Relaxed structures from a DFT study of the gas-phase ligand exchange IrF6 + AlH3 → IrHF5 + AlH2F

They can include metastable forms and fragments. Learned potentials proposed many of the starting structures.

A free molecule (5 F, 1 H and 1 Ir atoms, quartet), relaxed in ωB97X-D3(BJ):
7
pbc="F F F"
Ir -0.003 0.001 -0.002
F -1.736 0.194 -0.793
F -0.186 -1.817 0.167
F 0.809 -0.236 -1.629
F 0.338 1.8 -0.096
F -0.658 0.219 1.698
H 1.436 -0.16 0.656

The products' complex (1 Al, 6 F, 3 H and 1 Ir atoms, quartet), relaxed in ωB97X-D3(BJ):
11
pbc="F F F"
Ir 0.437 1.331 -0.334
F 0.307 -0.225 1.241
F 2.085 0.708 -0.795
F 1.169 2.791 0.562
F -1.262 1.839 0.099
F 0.77 -2.651 -0.22
F -0.35 -0.329 -1.13
Al -0.351 -1.556 0.297
H -1.982 -1.829 0.258
H -1.234 -2.32 1.603
H 0.411 2.24 -1.581
